Relaxed crystal structures

CoTa6C3S6 (C2/m), relaxed in r2SCAN:
{"group": "C2/m", "cell": {"a": 5.717, "b": 9.908, "c": 8.682, "beta": 102.7}, "sites": [["Co", "2a", 0, 0, 0], ["Ta", "4i", 0.1203, 0, 0.3645], ["Ta", "8j", 0.1217, 0.3338, 0.3637], ["C", "2d", 0, 0.5, 0.5], ["C", "4h", 0, 0.1678, 0.5], ["S", "4i", 0.278, 0, 0.8292], ["S", "8j", 0.2243, 0.1672, 0.1721]]}

CoV2S4 (C2/m), relaxed in r2SCAN:
{"group": "I2/m", "cell": {"a": 5.884, "b": 3.465, "c": 11.118, "beta": 91.35}, "sites": [["Co", "2a", 0, 0, 0], ["V", "4i", 0.9673, 0, 0.2588], ["S", "4i", 0.3413, 0, 0.3641], ["S", "4i", 0.3332, 0, 0.883]]}

KCoFeS2 (C222), relaxed in r2SCAN:
{"group": "C222", "cell": {"a": 5.197, "b": 13.734, "c": 5.256}, "sites": [["K", "2a", 0, 0, 0], ["K", "2c", 0.5, 0, 0.5], ["Co", "4k", 0.25, 0.25, 0.2212], ["Fe", "4k", 0.25, 0.25, 0.7582], ["S", "4g", 0, 0.3616, 0], ["S", "4h", 0, 0.1506, 0.5]]}

K2CoMnS4 (F222), relaxed in r2SCAN:
{"group": "F222", "cell": {"a": 5.325, "b": 13, "c": 22.677}, "sites": [["Mn", "4a", 0, 0, 0], ["Co", "4b", 0, 0, 0.5], ["Co", "4c", 0.25, 0.25, 0.25], ["Mn", "4d", 0.25, 0.25, 0.75], ["K", "8g", 0, 0, 0.321], ["K", "8h", 0.25, 0.25, 0.9291], ["S", "16k", 0.2559, 0.0976, 0.0547], ["S", "16k", 0.0022, 0.1529, 0.1953]]}

K2CoMnS4 (P2/m), relaxed in r2SCAN:
{"group": "P2/m", "cell": {"a": 6.311, "b": 3.553, "c": 7.403, "beta": 107.77}, "sites": [["Mn", "1a", 0, 0, 0], ["Co", "1e", 0.5, 0.5, 0], ["K", "1f", 0, 0.5, 0.5], ["K", "1g", 0.5, 0, 0.5], ["S", "2m", 0.703, 0, 0.1761], ["S", "2n", 0.2394, 0.5, 0.1673]]}
